Relaxed surfaces of TaTi3Si4 (Pm)

Miller indices refer to the conventional cell with roughly a = 6.6 Å, b = 3.6 Å, c = 5.0 Å, beta = 90.2°. A slab's termination, or an adsorbate's site, needn't be the most stable one. Unless it was free, the lattice is the bulk crystal's, which may come from another functional.

A (210) slab (20 Si, 5 Ta and 15 Ti atoms), relaxed in r2SCAN with the first 12 atoms held:
40
Lattice="4.9946 0 0 0.0122 9.7713 0 0 0 25.4157" pbc="T T F"
Si 1.823 5.452 10.64
Si 0.725 0.612 10.691
Si 3.226 4.478 12.299
Si 4.285 9.378 12.315
Ti 3.156 7.052 12.447
Ti 4.376 2.18 12.463
Ti 1.864 0.159 12.939
Ta 0.655 5.046 12.941
Si 1.823 2.713 13.064
Si 0.737 7.644 13.116
Si 3.226 1.739 14.724
Si 4.285 6.638 14.74
Si 3.271 0.182 7.322
Si 4.259 5.073 7.34
Ti 3.128 2.686 7.745
Ti 4.433 7.603 7.781
Si 1.882 8.153 7.942
Si 0.687 3.3 7.984
Ti 1.861 5.601 8.146
Ta 0.68 0.712 8.184
Si 4.341 2.357 9.891
Si 3.168 7.231 9.876
Ti 3.139 0.032 9.996
Ti 4.378 4.934 10.018
Ti 1.882 2.906 10.477
Ta 0.643 7.792 10.478
Ti 3.135 4.307 14.909
Ti 4.414 9.207 14.943
Ta 0.656 2.302 15.377
Ti 1.87 7.165 15.389
Si 0.671 4.893 15.543
Si 1.903 9.733 15.473
Ti 3.168 1.599 17.234
Ti 4.354 6.512 17.25
Si 4.335 3.925 17.424
Si 3.164 8.809 17.459
Ti 1.891 4.5 17.65
Ta 0.614 9.394 17.558
Si 0.77 2.139 18.077
Si 1.744 7.031 18.074

A (001) slab (12 Si, 3 Ta and 9 Ti atoms), relaxed in r2SCAN with the first 8 atoms held:
24
Lattice="3.6584 0 0 0 6.4763 0 0 0 28.5993" pbc="T T F"
Ti 1.829 4.364 12.445
Si 0 6.18 12.518
Si 0 2.92 13.571
Ti 1.829 1.103 13.671
Ta 0 5.319 14.94
Si 1.829 3.466 15.018
Si 1.829 0.295 16.111
Ti 0 2.082 16.155
Si 0 6.31 7.473
Ti 1.829 4.612 7.617
Si 0 2.931 8.331
Ti 1.829 1.084 8.73
Si 1.829 3.469 9.98
Ta 0 5.332 9.968
Si 1.829 0.308 11.134
Ti 0 2.101 11.116
Ti 1.829 4.349 17.472
Si 0 6.172 17.497
Ti 1.829 1.099 18.646
Si 0 2.926 18.607
Ta 0 5.334 19.868
Si 1.829 3.483 20.281
Ti 0 1.825 20.988
Si 1.829 0.13 21.15

A (110) slab (16 Si, 4 Ta and 12 Ti atoms), relaxed in r2SCAN with the first 12 atoms held:
32
Lattice="4.9946 0 0 0.0122 7.4382 0 0 0 27.168" pbc="T T F"
Si 3.226 4.084 11.335
Ta 0.655 4.83 11.756
Ti 4.376 1.964 12.238
Si 1.823 2.664 12.633
Si 4.285 6.921 12.938
Ti 1.864 0.208 13.347
Ti 3.156 4.765 13.821
Si 0.737 5.543 14.26
Si 3.226 2.284 14.52
Ta 0.655 3.031 14.942
Ti 4.376 0.165 15.424
Si 1.823 0.864 15.819
Ti 3.061 0.807 7.756
Si 0.576 1.662 7.794
Si 3.292 5.795 8.015
Ta 0.692 6.609 8.72
Ti 4.44 3.726 9.159
Si 1.893 4.363 9.249
Si 4.347 1.258 9.8
Ti 1.911 1.976 10.146
Ti 3.159 6.543 10.635
Si 0.756 7.331 11.126
Si 4.256 5.142 16.083
Ti 1.857 5.866 16.541
Ti 3.094 2.999 17.023
Si 0.658 3.774 17.397
Si 3.154 0.579 17.923
Ta 0.602 1.265 17.991
Ti 4.353 5.809 18.502
Si 1.739 6.607 19.164
Si 4.428 3.285 19.373
Ti 1.944 4.128 19.437

A (11-1) slab (16 Si, 4 Ta and 12 Ti atoms), relaxed in r2SCAN with the first 14 atoms held:
32
Lattice="6.1911 0 0 -2.1519 7.1201 0 0 0 25.3015" pbc="T T F"
Ti 2.44 0.665 10.778
Si 0.431 2.271 10.92
Ti 3.371 6.887 11.178
Ti -0.706 4.518 11.47
Si 4.409 1.996 11.756
Ta 2.386 3.645 11.866
Si 1.372 5.964 12.483
Si -0.876 6.721 12.819
Ti 0.278 1.892 13.462
Si 4.46 3.497 13.604
Ti 3.361 0.994 13.863
Ti 3.323 5.745 14.154
Si 2.248 3.222 14.441
Ta 0.225 4.872 14.551
Si 3.586 4.357 7.537
Si 2.631 1.01 8.126
Ti 2.438 6.562 8.28
Ti -0.678 5.743 8.611
Si 0.378 0.932 8.834
Ti 1.557 3.327 8.858
Ta 4.494 2.47 9.244
Si 3.537 4.777 9.834
Si 1.257 5.488 10.163
Si 1.39 0.104 15.114
Si 5.295 0.798 15.465
Ti 4.366 3.069 16.119
Ti 1.077 2.193 16.479
Si 2.285 4.567 16.519
Ti 1.177 6.861 16.677
Ta 4.275 6.068 16.965
Si 0.038 4.476 17.25
Si 5.258 1.119 17.781
